Relaxed crystal structures

KH2PO4 (I4cm), relaxed in r2SCAN+rVV10:
{"group": "I4cm", "cell": {"a": 6.853, "c": 8.533}, "sites": [["K", "4a", 0, 0, 0], ["P", "4b", 0.5, 0, 0.0113], ["O", "8c", 0.1301, 0.6301, 0.1214], ["O", "8c", 0.1294, 0.6294, 0.4112], ["H", "8c", 0.1202, 0.6202, 0.2434]]}

KH2PO4 (Cc), relaxed in r2SCAN+rVV10:
{"group": "Cc", "cell": {"a": 6.868, "b": 10.424, "c": 6.264, "beta": 123.05}, "sites": [["K", "4a", 0.5, 0.8826, 0], ["P", "4a", 1.0007, 0.8802, 1.0016], ["O", "4a", 0.9922, 0.8393, 0.2394], ["O", "4a", 0.7589, 0.9104, 0.7757], ["O", "4a", 0.1704, 0.9902, 0.0762], ["O", "4a", 0.0894, 0.7565, 0.9341], ["H", "4a", 0.0671, 0.9087, 0.3809], ["H", "4a", 0.1618, 0.6882, 0.0783]]}

KH3PO4F (P3), relaxed in r2SCAN+rVV10:
{"group": "P3", "cell": {"a": 5.156, "c": 4.721}, "sites": [["K", "1b", "1/3", "2/3", 0.66], ["P", "1a", 0, 0, 0.0336], ["O", "1a", 0, 0, 0.7199], ["O", "3d", 0.2611, -0.0395, 0.1543], ["H", "3d", 0.4079, 0.1196, 0.2883], ["F", "1c", "2/3", "1/3", 0.4601]]}

KH3PO4F (P63), relaxed in r2SCAN+rVV10:
{"group": "P6_3", "cell": {"a": 5.091, "c": 9.424}, "sites": [["K", "2b", "1/3", "2/3", 0.326], ["P", "2a", 0, 0, 0.0178], ["O", "2a", 0, 0, 0.8607], ["O", "6c", 0.2895, 0.0039, 0.0767], ["H", "6c", 0.4056, 0.1426, 0.158], ["F", "2b", "2/3", "1/3", 0.2552]]}

KH3PO4Cl (P3), relaxed in r2SCAN+rVV10:
{"group": "P3", "cell": {"a": 5.526, "c": 4.726}, "sites": [["K", "1b", "1/3", "2/3", 0.63], ["P", "1a", 0, 0, -0.0308], ["O", "1a", 0, 0, 0.6579], ["O", "3d", 0.2233, -0.0686, 0.0942], ["H", "3d", 0.3571, 0.0729, 0.2307], ["Cl", "1c", "2/3", "1/3", 0.486]]}

KH3PO4Cl (P63mc), relaxed in r2SCAN+rVV10:
{"group": "P6_3mc", "cell": {"a": 5.736, "c": 8.809}, "sites": [["K", "2b", "1/3", "2/3", 0], ["H", "6c", 0.169, 0.831, 0.3424], ["P", "2a", 0, 0, 0.174], ["O", "2a", 0, 0, 0.0062], ["O", "6c", 0.1489, 0.8511, 0.2328], ["Cl", "2b", "1/3", "2/3", 0.507]]}

KH3PO4Cl (P21), relaxed in r2SCAN+rVV10:
{"group": "P2_1", "cell": {"a": 7.204, "b": 7.848, "c": 6.202, "beta": 127.42}, "sites": [["K", "2a", 0.2485, 0, 0.184], ["P", "2a", 0.1584, 0.3254, 0.63], ["O", "2a", 0.0775, -0.0952, 0.4624], ["O", "2a", 0.6392, -0.0434, 0.189], ["O", "2a", 0.1926, 0.1583, 0.7635], ["O", "2a", 0.1551, 0.3035, 0.3763], ["H", "2a", 0.8714, 0.5088, 0.4119], ["H", "2a", 0.3614, 0.5082, 0.9591], ["H", "2a", 0.2133, 0.405, 0.3328], ["Cl", "2a", 0.3092, 0.5926, 0.2221]]}

KH3PO4F (P1), relaxed in r2SCAN+rVV10:
{"group": "P1", "cell": {"a": 5.594, "b": 4.4, "c": 5.439, "alpha": 114.78, "beta": 88.15, "gamma": 100.82}, "sites": [["K", "1a", 0.465, 0.739, 0.655], ["P", "1a", 0.0656, 0.3218, 0.0759], ["O", "1a", 1.251, 1.1475, 1.1299], ["O", "1a", 0.088, 0.3225, 0.7912], ["O", "1a", 0.7985, 0.1445, 0.0844], ["O", "1a", 0.1028, 0.6973, 0.2958], ["H", "1a", -0.0769, 0.2906, 0.688], ["H", "1a", 0.7507, 0.1763, 0.2775], ["H", "1a", 0.1594, -0.1151, 0.228], ["F", "1a", 0.7086, 0.2419, 0.5513]]}

KH3PO4Cl (P3), relaxed in r2SCAN:
{"group": "P3", "cell": {"a": 5.579, "c": 4.854}, "sites": [["K", "1b", "1/3", "2/3", 0.63], ["P", "1a", 0, 0, -0.035], ["O", "1a", 0, 0, 0.662], ["O", "3d", 0.2212, -0.0677, 0.0873], ["H", "3d", 0.3554, 0.0726, 0.2185], ["Cl", "1c", "2/3", "1/3", 0.4645]]}

KH2PO4 (Cc), relaxed in r2SCAN:
{"group": "Cc", "cell": {"a": 6.934, "b": 10.529, "c": 6.34, "beta": 123.2}, "sites": [["K", "4a", 0.5, 0.8837, 0], ["P", "4a", 0.0009, 0.8803, 0.0025], ["O", "4a", 0.9933, 0.8414, 0.2388], ["O", "4a", 0.7604, 0.9087, 0.7787], ["O", "4a", 0.1688, 0.989, 0.0733], ["O", "4a", 0.0899, 0.7571, 0.9389], ["H", "4a", 0.0664, 0.9104, 0.3773], ["H", "4a", 0.1623, 0.6904, 0.0819]]}

KNiPO4·H2O (Pmn21), relaxed in r2SCAN+rVV10:
{"group": "Pmn2_1", "cell": {"a": 5.51, "b": 8.119, "c": 4.689}, "sites": [["K", "2a", 0, 0.5483, 0.13], ["Ni", "2a", 0, 0.9841, 0.9909], ["P", "2a", 0, 0.212, 0.5669], ["O", "2a", 0, 0.1839, 0.2448], ["O", "2a", 0, 0.3947, 0.6327], ["O", "4b", 0.2236, 0.1246, 0.7116], ["O", "2a", 0, 0.7904, 0.6966], ["H", "4b", 0.1414, 0.8075, 0.5737]]}
